Relaxed point defects in NiCo3Si4 (Pm)

Each is one defect in a periodic cell, named by the atoms that it adds and removes. Nearby atoms may have rearranged, and its site needn't be the most stable one. Unless it was free, the lattice is the bulk crystal's, which may come from another functional.

As in place of one Co atom (AsCo35Ni12Si48, net moment 0.9 μB), relaxed in r2SCAN:
96
Lattice="5.3248 -8.8095 0.0072 0 17.619 0 -0.0045 0 11.803" pbc="T T T"
Ni 0.004 2.939 0.002
Ni 0.027 5.848 0.014
Ni 5.313 8.811 0.038
Ni 0.028 11.775 0.014
Ni 0.003 14.682 0.002
Ni 0.015 8.812 0.058
Co 2.673 -2.996 0.674
Co 2.673 2.992 0.673
Co 2.673 5.87 0.673
Co 2.654 8.811 0.68
Co 2.672 11.75 0.673
As 2.935 0.017 0.808
Si 0.945 -1.557 1.496
Si 0.936 1.56 1.5
Si 1.032 4.403 1.479
Si 1.033 7.307 1.478
Si 1.033 10.315 1.479
Si 1.032 13.219 1.48
Si 4.325 -5.856 2.229
Si 4.356 -2.993 2.194
Si 4.356 2.997 2.196
Si 4.327 5.861 2.227
Si 4.34 8.809 2.211
Si 4.6 0.001 2.546
Co 2.738 -1.441 2.92
Co 2.738 1.438 2.918
Co 2.714 -4.398 2.972
Co 2.714 4.405 2.971
Co 2.706 7.328 2.977
Co 2.707 10.293 2.977
Co 0.062 1.461 3.628
Co 0.068 4.376 3.626
Co 0.068 13.247 3.626
Co 0.063 16.16 3.627
Co 0.068 7.144 3.656
Co 0.068 10.478 3.657
Si 1.723 0 4.403
Si 1.718 2.923 4.395
Si 1.743 5.834 4.425
Si 1.651 8.811 4.353
Si 1.744 11.788 4.425
Si 1.717 14.699 4.398
Si 3.683 -4.394 5.126
Si 3.684 -1.484 5.134
Si 3.684 1.486 5.134
Si 3.682 4.397 5.126
Si 3.651 7.354 5.123
Si 3.65 10.268 5.123
Ni 0.012 0.001 5.92
Ni 0.01 2.924 5.917
Ni 0.024 5.856 5.926
Ni 0.016 8.81 5.898
Ni 0.024 11.766 5.926
Ni 0.009 14.698 5.918
Co 2.678 -2.929 6.576
Co 2.685 0.002 6.569
Co 2.678 2.931 6.574
Co 2.68 5.861 6.572
Co 2.674 8.81 6.569
Co 2.68 11.761 6.572
Si 1.042 10.282 7.349
Si 1.031 -1.467 7.374
Si 1.031 1.469 7.373
Si 1.034 4.393 7.368
Si 1.042 7.34 7.351
Si 1.035 13.229 7.369
Si 4.348 -5.866 8.102
Si 4.365 -2.94 8.092
Si 4.376 0.001 8.086
Si 4.365 2.944 8.09
Si 4.348 5.869 8.102
Si 4.345 8.811 8.108
Co 2.717 -4.391 8.866
Co 2.723 -1.457 8.894
Co 2.724 1.459 8.891
Co 2.716 4.394 8.866
Co 2.713 7.345 8.868
Co 2.712 10.276 8.868
Co 0.028 1.487 9.528
Co 0.05 4.41 9.524
Co 0.074 7.342 9.503
Co 0.076 10.28 9.5
Co 0.05 13.211 9.524
Co 0.029 16.135 9.528
Si 1.602 0.002 10.179
Si 1.688 2.952 10.298
Si 1.717 5.874 10.288
Si 1.703 8.811 10.306
Si 1.718 11.747 10.288
Si 1.689 14.669 10.3
Si 3.716 -1.652 10.944
Si 3.72 1.66 10.935
Si 3.656 -4.439 11.015
Si 3.656 4.441 11.015
Si 3.638 7.35 11.032
Si 3.637 10.271 11.031

As in place of one Ni atom (AsCo36Ni11Si48, net moment 0.7 μB), relaxed in r2SCAN:
96
Lattice="5.3248 -8.8095 0.0072 0 17.619 0 -0.0045 0 11.803" pbc="T T T"
Ni 5.317 -5.779 0.012
As 0.211 0 0.007
Ni 0.009 5.841 0.014
Ni 5.317 5.779 0.012
Ni 0.001 8.81 0.015
Ni 0.009 11.778 0.014
Co 2.693 0 0.64
Co 2.687 -2.965 0.674
Co 2.687 2.965 0.674
Co 2.674 5.862 0.679
Co 2.635 8.81 0.667
Co 2.674 11.757 0.679
Si 1.074 -1.649 1.55
Si 1.074 1.649 1.55
Si 1.038 4.431 1.491
Si 1.016 7.336 1.462
Si 1.016 10.283 1.462
Si 1.038 13.188 1.491
Si 4.338 -5.857 2.213
Si 4.361 -2.94 2.217
Si 4.354 0 2.207
Si 4.361 2.94 2.217
Si 4.338 5.857 2.213
Si 4.252 8.81 2.323
Co 2.719 -4.399 2.979
Co 2.738 -1.472 2.991
Co 2.738 1.472 2.991
Co 2.719 4.399 2.979
Co 2.691 7.317 2.973
Co 2.691 10.302 2.973
Co 0.059 1.471 3.612
Co 0.059 4.397 3.633
Co 0.057 7.34 3.624
Co 0.057 10.279 3.624
Co 0.059 13.222 3.633
Co 0.059 16.148 3.612
Si 1.724 0 4.41
Si 1.721 2.937 4.417
Si 1.709 5.862 4.411
Si 1.707 8.81 4.399
Si 1.709 11.757 4.411
Si 1.721 14.682 4.417
Si 3.667 -4.408 5.131
Si 3.673 -1.47 5.137
Si 3.673 1.47 5.137
Si 3.667 4.408 5.131
Si 3.66 7.338 5.126
Si 3.66 10.281 5.126
Ni 0.013 0 5.91
Ni 0.01 2.933 5.916
Ni 0.014 5.866 5.918
Ni 0.012 8.81 5.918
Ni 0.014 11.753 5.918
Ni 0.01 14.686 5.916
Co 2.683 -2.94 6.574
Co 2.681 0 6.582
Co 2.683 2.94 6.574
Co 2.674 5.871 6.579
Co 2.674 8.81 6.574
Co 2.674 11.748 6.579
Si 1.033 -1.472 7.359
Si 1.033 1.472 7.359
Si 1.034 4.395 7.365
Si 1.032 7.343 7.366
Si 1.032 10.276 7.366
Si 1.034 13.224 7.365
Si 4.358 -5.887 8.109
Si 4.375 -2.951 8.089
Si 4.352 0 8.115
Si 4.375 2.951 8.089
Si 4.358 5.887 8.109
Si 4.364 8.81 8.108
Co 2.728 -1.543 8.844
Co 2.728 1.543 8.844
Co 2.718 -4.399 8.863
Co 2.718 4.399 8.863
Co 2.716 7.345 8.87
Co 2.716 10.274 8.87
Co 0.047 4.404 9.513
Co 0.052 7.335 9.517
Co 0.052 10.284 9.517
Co 0.047 13.215 9.513
Co 0.051 1.454 9.569
Co 0.051 16.165 9.569
Si 1.889 0 10.141
Si 1.7 2.953 10.304
Si 1.68 5.85 10.275
Si 1.698 8.81 10.301
Si 1.68 11.769 10.275
Si 1.7 14.667 10.304
Si 3.645 -4.401 11.004
Si 3.678 -1.501 11.036
Si 3.678 1.501 11.036
Si 3.645 4.401 11.004
Si 3.57 7.268 11.003
Si 3.57 10.351 11.003

As in place of one Si atom (AsCo36Ni12Si47, net moment 0.3 μB), relaxed in r2SCAN:
96
Lattice="5.3248 -8.8095 0.0072 0 17.619 0 -0.0045 0 11.803" pbc="T T T"
Ni 0.015 0.002 0.017
Ni 0.015 2.935 0.017
Ni 0.015 5.874 0.013
Ni 0.015 8.809 0.012
Ni 0.015 11.747 0.012
Ni 0.015 14.681 0.013
Co 2.679 -2.933 0.674
Co 2.675 0.001 0.673
Co 2.675 2.935 0.673
Co 2.679 5.869 0.674
Co 2.682 8.811 0.675
Co 2.682 11.744 0.675
Si 1.032 -1.47 1.466
Si 1.032 1.468 1.471
Si 1.032 4.406 1.466
Si 1.039 7.341 1.464
Si 1.039 10.278 1.462
Si 1.039 13.215 1.464
Si 4.355 -5.872 2.211
Si 4.356 -2.933 2.2
Si 4.358 -0.008 2.192
Si 4.358 2.944 2.192
Si 4.356 5.869 2.2
Si 4.355 8.809 2.211
Co 2.718 -4.402 2.967
Co 2.717 -1.469 2.968
Co 2.713 1.468 2.971
Co 2.717 4.406 2.968
Co 2.718 7.338 2.967
Co 2.718 10.278 2.972
Co 0.059 1.468 3.629
Co 0.047 4.418 3.62
Co 0.056 7.344 3.618
Co 0.07 10.278 3.608
Co 0.056 13.212 3.618
Co 0.047 16.137 3.62
Si 1.682 -0.036 4.381
Si 1.682 2.972 4.381
Si 1.705 5.882 4.394
Si 1.721 8.802 4.397
Si 1.721 11.754 4.397
Si 1.705 14.673 4.394
Si 3.665 -4.404 5.128
Si 3.656 -1.51 5.114
Si 3.656 4.446 5.114
Si 3.665 7.34 5.128
Si 3.659 10.278 5.129
As 3.682 1.468 5.152
Ni 0.013 0.003 5.92
Ni 0.013 2.933 5.92
Ni 0.014 5.879 5.92
Ni 0.029 8.746 5.93
Ni 0.029 11.81 5.93
Ni 0.014 14.677 5.92
Co 2.676 -2.938 6.581
Co 2.68 -0.035 6.58
Co 2.68 2.972 6.58
Co 2.676 5.875 6.581
Co 2.677 8.806 6.577
Co 2.677 11.75 6.577
Si 1.026 -1.471 7.375
Si 1.031 1.468 7.375
Si 1.026 4.408 7.375
Si 1.04 7.326 7.391
Si 1.028 10.278 7.363
Si 1.04 13.229 7.391
Si 4.353 -5.874 8.114
Si 4.353 -2.937 8.118
Si 4.357 -0.009 8.124
Si 4.357 2.945 8.124
Si 4.353 5.874 8.118
Si 4.353 8.81 8.114
Co 2.721 -4.404 8.877
Co 2.714 -1.468 8.872
Co 2.718 1.468 8.868
Co 2.714 4.404 8.872
Co 2.721 7.34 8.877
Co 2.713 10.278 8.869
Co 0.056 1.468 9.526
Co 0.056 4.404 9.528
Co 0.058 7.338 9.533
Co 0.056 10.278 9.526
Co 0.058 13.218 9.533
Co 0.056 16.152 9.528
Si 1.71 0.001 10.3
Si 1.71 2.935 10.3
Si 1.714 5.871 10.303
Si 1.714 8.81 10.3
Si 1.714 11.745 10.3
Si 1.714 14.685 10.303
Si 3.663 -4.405 11.031
Si 3.661 -1.467 11.028
Si 3.662 1.468 11.026
Si 3.661 4.404 11.028
Si 3.663 7.341 11.031
Si 3.663 10.278 11.026
